Tetragonal LaCuO from first principles

This crystal was modelled from LaAuO (P4/nmm; itself a constructed crystal) by replacing Au by Cu.

r2SCAN: meta-GGA DFT (our DFT code), gave the structure
HSE06: hybrid DFT (our DFT code), relaxed for itself
PBEsol: plane-wave DFT (our DFT code), relaxed for itself
SevenNet-0: machine-learned potential, relaxed for itself

Computing times, on virtual CPUs of a shared AMD EPYC server
Method | k-points | One run
r2SCAN (our DFT code) | 9×9×5 | 40 s on 1 CPU
r2SCAN (VASP) | 9×9×5 | not given
PBEsol (our DFT code) | 9×9×5 | 27 s on 1 CPU
r2SCAN+D4 (our DFT code) | 9×9×5 | 30 s on 1 CPU
mBEEF (VASP) | 9×9×5 | not given
HSE06 (our DFT code) | 9×9×5 | 97 s on 6 CPUs
HISS (our DFT code) | 9×9×5 | 71 s on 6 CPUs
SevenNet-0 | n/a | under 1 s on 1 CPU
One run is the wall time to compute the 6-atom cell from scratch, at fixed geometry with those k-points, plus any analysis of its bands, orbitals and charges, which differs between methods.

A machine-learned potential finds that this structure, once disturbed, distorts and gains at least 79 meV per atom. HSE06 tends to make a metal's bands too wide and its moments too large, so a GGA is often nearer to measurement. The density of states is a broadened average over interpolated bands, and can be 20% or more from the value at the Fermi level itself.

{"space_group": "P4/nmm (No. 129, origin choice 1)", "abc_angstrom": [3.97, 3.97, 7.574], "angles": [90, 90, 90], "sites": [["O", "2a", 0, 0, 0], ["La", "2c", 0.5, 0, 0.1669], ["Cu", "2c", 0, 0.5, 0.4482]]}

Property | r2SCAN | HSE06 | PBEsol | SevenNet-0
Formation energy (eV/atom) | −1.885 | −1.867 | −1.751 | −1.800
Volume per atom (Å³) | 19.89 | 20.31 | 19.17 | 20.23
Density of states at E_F (states/eV per atom) | 0.23 | 0.18 | 0.24 | n/a
Highest phonon at Γ (cm⁻¹) | 462 | 458 | 468 | 411

It has no band gap in r2SCAN. It has none in HSE06 or HISS either.

At 0 K, r2SCAN finds it unstable, with imaginary vibration at the zone centre (down to 61i cm⁻¹).